Relaxed crystal structures

Ge2SiO6 (P21/c), relaxed in r2SCAN:
{"group": "P2_1/c", "cell": {"a": 7.091, "b": 4.34, "c": 5.155, "beta": 94.67}, "sites": [["Si", "2a", 0, 0, 0], ["Ge", "4e", 0.3273, 0.0022, 0.3332], ["O", "4e", 0.0926, 0.2973, 0.7856], ["O", "4e", 0.4345, 0.3085, 0.1322], ["O", "4e", 0.7786, 0.3164, 0.4721]]}

Ge7Si3O20 (Cmmm), relaxed in r2SCAN:
{"group": "Cmmm", "cell": {"a": 6.145, "b": 6.136, "c": 14.053}, "sites": [["Si", "2a", 0, 0, 0], ["Si", "4l", 0, 0.5, 0.2994], ["Ge", "4l", 0, 0.5, 0.0996], ["Ge", "4k", 0, 0, 0.1991], ["Ge", "4k", 0, 0, 0.3976], ["Ge", "2c", 0.5, 0, 0.5], ["O", "4g", 0.2974, 0, 0], ["O", "8n", 0, 0.1897, 0.0954], ["O", "8o", 0.3103, 0, 0.2036], ["O", "8n", 0, 0.2028, 0.2986], ["O", "8o", 0.31, 0, 0.395], ["O", "4j", 0, 0.1939, 0.5]]}

Ge11Si5O32 (Cmmm), relaxed in r2SCAN:
{"group": "Cmmm", "cell": {"a": 6.134, "b": 6.14, "c": 22.462}, "sites": [["Si", "2a", 0, 0, 0], ["Si", "4l", 0, 0.5, 0.187], ["Si", "4k", 0, 0, 0.3745], ["Ge", "4l", 0, 0.5, 0.0623], ["Ge", "4k", 0, 0, 0.1248], ["Ge", "4k", 0, 0, 0.2494], ["Ge", "4l", 0, 0.5, 0.3117], ["Ge", "4l", 0, 0.5, 0.4359], ["Ge", "2d", 0, 0, 0.5], ["O", "4g", 0.2973, 0, 0], ["O", "8n", 0, 0.1897, 0.0597], ["O", "8o", 0.3103, 0, 0.1273], ["O", "8n", 0, 0.2027, 0.1871], ["O", "8o", 0.3102, 0, 0.2468], ["O", "8n", 0, 0.1897, 0.3145], ["O", "8o", 0.2971, 0, 0.374], ["O", "8n", 0, 0.19, 0.4343], ["O", "4h", 0.306, 0, 0.5]]}

Ge11Si5O32 (P-4), relaxed in r2SCAN:
{"group": "P-4", "cell": {"a": 9.964, "c": 7.499}, "sites": [["Si", "1a", 0, 0, 0], ["Si", "4h", 0.2498, 0.2481, 0.4962], ["Ge", "1c", 0.5, 0.5, 0], ["Ge", "2g", 0, 0.5, 0.0006], ["Ge", "4h", -0.0021, 0.247, 0.2527], ["Ge", "4h", 0.5019, 0.2488, 0.2578], ["O", "4h", 0.0624, 0.1194, 0.1208], ["O", "4h", 0.5759, 0.1239, 0.1285], ["O", "4h", 0.0754, 0.6248, 0.1286], ["O", "4h", 0.572, 0.6253, 0.1302], ["O", "4h", 0.3145, 0.3692, 0.6129], ["O", "4h", 0.819, 0.3713, 0.6175], ["O", "4h", 0.3119, 0.8684, 0.6263], ["O", "4h", 0.8177, 0.8703, 0.6148]]}
